Relaxed point defects in Ba3BiAs4 (Immm)

Each is one defect in a periodic cell, named by the atoms that it adds and removes. Nearby atoms may have rearranged, and its site needn't be the most stable one. Unless it was free, the lattice is the bulk crystal's, which may come from another functional.

One Bi vacancy (As24Ba18Bi5), relaxed in r2SCAN+rVV10:
47
Lattice="0 12.9279 0 7.2449 9.696 8.5317 7.2449 9.696 -8.5317" pbc="T T T"
Ba 7.331 12.939 -5.409
Ba 7.245 19.332 -5.345
Ba 4.831 9.643 -3.194
Ba 9.622 16.234 -3.179
Ba 9.705 22.663 -3.244
Ba 4.759 16.165 -3.1
As 2.421 11.676 -2.254
As 11.913 27.089 -2.267
As 7.205 11.72 -2.239
As 7.263 14.155 -2.229
As 7.218 18.199 -2.195
As 12.104 18.182 -2.204
As 7.364 20.634 -2.233
As 12.116 20.623 -2.195
As 12.131 24.666 -2.235
As 2.409 7.391 -2.095
As 2.424 14.086 -2.103
As 2.41 5.091 -1.298
Bi 2.425 9.832 0.002
Bi 7.277 9.783 0.002
Ba 0.048 12.92 0.002
Ba 4.804 12.913 0.002
Ba 9.633 12.92 0.002
Bi 7.266 16.159 0.002
Bi 12.03 16.239 0.002
Ba 9.692 19.428 0.002
Ba 5.034 19.597 0.002
Bi 12.073 22.649 0.002
Ba 14.268 26.059 0.002
As 2.41 5.091 1.303
As 2.409 7.391 2.1
As 2.424 14.086 2.107
As 7.205 11.72 2.243
As 7.263 14.155 2.233
As 7.218 18.199 2.2
As 12.104 18.182 2.209
As 7.364 20.634 2.238
As 12.116 20.623 2.2
As 12.131 24.666 2.24
As 2.421 11.676 2.259
As 11.913 27.089 2.272
Ba 4.759 16.165 3.104
Ba 4.831 9.643 3.199
Ba 9.622 16.234 3.184
Ba 9.705 22.663 3.249
Ba 7.245 19.332 5.35
Ba 7.331 12.939 5.414
